Relaxed surfaces of ZnGa2Se4 (I-4)

Miller indices refer to the conventional cell with roughly a = 5.6 Å, c = 11.0 Å. A slab's termination, or an adsorbate's site, needn't be the most stable one. Unless it was free, the lattice is the bulk crystal's, which may come from another functional.

A (101) slab (6 Ga, 12 Se and 3 Zn atoms), relaxed in r2SCAN with the first 7 atoms held:
21
Lattice="5.5687 0 0 -2.7844 6.133 0 0 0 27.616" pbc="T T F"
Se 1.431 5.559 11.932
Zn 2.784 3.605 12.584
Se 1.316 1.703 13.134
Ga 0 6.039 13.825
Se -1.431 4.226 14.549
Ga 0 2.341 15.065
Se 4.253 0.403 15.684
Se 4.129 1.917 6.88
Zn 5.235 0.271 8.093
Se 1.321 4.257 8.161
Ga 2.862 2.454 8.743
Se 1.431 0.669 9.678
Ga -0.026 4.832 10.073
Se 4.228 2.94 10.746
Se 1.412 3.019 16.946
Zn 2.816 1.127 17.506
Se -1.348 5.257 18.067
Ga 0.053 3.401 18.889
Ga 2.475 5.693 19.545
Se 4.116 1.636 19.616
Se 1.404 4.034 20.752

A (100) slab (8 Ga, 16 Se and 4 Zn atoms), relaxed in r2SCAN:
28
Lattice="5.5687 0 0 0 10.929 0 0 0 25.2308" pbc="T T F"
Se 1.321 6.727 6.835
Se 4.223 9.649 6.954
Ga 0.036 8.121 8.159
Zn 2.452 5.911 8.685
Ga 3.131 10.483 8.79
Se 4.204 1.474 9.731
Se 1.321 4.012 9.771
Se 4.22 6.968 9.892
Se 1.354 9.445 9.871
Zn 0.03 0.058 11.242
Ga 2.768 2.742 11.243
Ga 5.533 5.44 11.2
Se 1.417 6.907 12.508
Se 4.114 9.499 12.563
Se 1.367 1.442 12.723
Se 4.239 4.034 12.668
Zn 2.754 5.522 13.989
Ga 0.017 8.206 13.987
Ga 2.82 10.904 14.03
Se 4.133 1.504 15.339
Se 1.431 3.981 15.36
Se 4.149 6.938 15.5
Se 1.463 9.477 15.46
Ga 5.222 5.019 16.441
Zn 0.332 0.447 16.546
Ga 2.748 2.657 17.072
Se 4.13 4.184 18.277
Se 1.463 1.262 18.396

A (101) slab (6 Ga, 12 Se and 3 Zn atoms), relaxed in r2SCAN with the first 9 atoms held:
21
Lattice="5.5687 0 0 -2.7844 6.133 0 0 0 28.2756" pbc="T T F"
Zn 2.784 3.605 11.382
Se 1.316 1.703 11.932
Ga 0 6.039 12.623
Se -1.431 4.226 13.347
Ga 0 2.341 13.863
Se 4.253 0.403 14.482
Se 1.431 3.031 15.691
Zn 2.784 1.077 16.344
Se -1.469 5.308 16.893
Se 1.381 4.263 7.028
Se 1.329 0.504 8.057
Ga 2.417 2.525 8.144
Ga -0.025 4.916 8.822
Se -1.29 2.913 9.584
Se 1.41 5.545 10.756
Ga -0.009 3.474 17.532
Se 4.108 1.701 18.347
Ga -2.724 6.005 18.835
Se 1.489 3.993 19.434
Zn -0.071 5.379 20.359
Se 0.947 0.452 20.976

A (103) slab (8 Ga, 16 Se and 4 Zn atoms), relaxed in r2SCAN with the first 12 atoms held:
28
Lattice="5.5687 0 0 -2.7844 9.9817 0 0 0 25.4413" pbc="T T F"
Ga 0 2.992 10.445
Se 4.138 4.884 10.934
Ga 0 6.817 11.207
Se -1.469 8.72 11.5
Zn 2.784 0.661 11.969
Se 1.431 2.682 12.374
Se 1.469 6.324 13.067
Ga 2.784 8.313 13.493
Se 4.138 0.223 13.982
Ga 0 2.157 14.255
Se 4.1 4.06 14.549
Zn 0 5.983 15.017
Se -1.537 5.801 6.8
Se -1.09 9.68 7.104
Ga -0.386 7.521 7.751
Se 1.317 3.34 8.397
Ga 2.546 1.313 8.509
Zn 2.88 5.281 8.829
Se 1.406 7.323 9.308
Se 4.318 0.929 10.01
Se -1.33 8.038 15.401
Se 1.464 1.684 16.09
Ga 2.854 3.664 16.652
Ga 2.503 7.648 17.013
Se 1.331 5.584 17.052
Zn -0.376 1.407 17.704
Se 1.68 9.236 18.384
Se 4.039 3.25 18.587

A (102) slab (12 Ga, 24 Se and 6 Zn atoms), relaxed in r2SCAN with the first 14 atoms held:
42
Lattice="5.5687 0 0 0 15.604 0 0 0 23.8846" pbc="T T F"
Se 1.469 7.608 10.925
Se 1.316 15.466 10.87
Zn 2.784 1.84 10.954
Se 1.431 3.901 10.957
Ga 2.784 9.642 10.954
Ga 2.784 13.543 10.954
Se 1.353 11.593 11.064
Se 4.1 5.677 12.82
Ga 0 3.754 12.904
Zn 0 7.655 12.904
Se 4.216 9.715 12.907
Se 4.253 13.423 12.875
Ga 0 15.457 12.904
Se 4.138 1.804 13.014
Se 1.733 15.594 6.343
Se 1.206 11.775 6.82
Se 1.225 7.748 6.878
Se 1.336 3.807 6.986
Ga 2.393 13.598 7.443
Ga 2.545 1.818 7.457
Zn 2.464 5.945 7.605
Ga 0.082 7.82 8.912
Se 4.079 9.668 8.894
Zn 0.071 11.566 8.915
Se 4.321 1.728 9.002
Ga 5.528 3.854 9.033
Se 4.185 13.721 9.014
Se 4.187 5.803 9.23
Se 1.412 11.489 14.671
Se 1.462 3.613 14.799
Zn 2.757 13.505 14.836
Se 1.48 15.59 14.836
Ga 2.822 9.418 14.873
Ga 2.859 5.667 14.959
Se 1.316 7.581 15.007
Ga 5.231 11.454 16.205
Zn 5.221 3.686 16.434
Ga 5.333 15.549 16.472
Se 4.132 9.559 16.874
Se 4.169 13.484 16.922
Se 3.99 5.592 16.981
Se 4.498 1.703 17.578
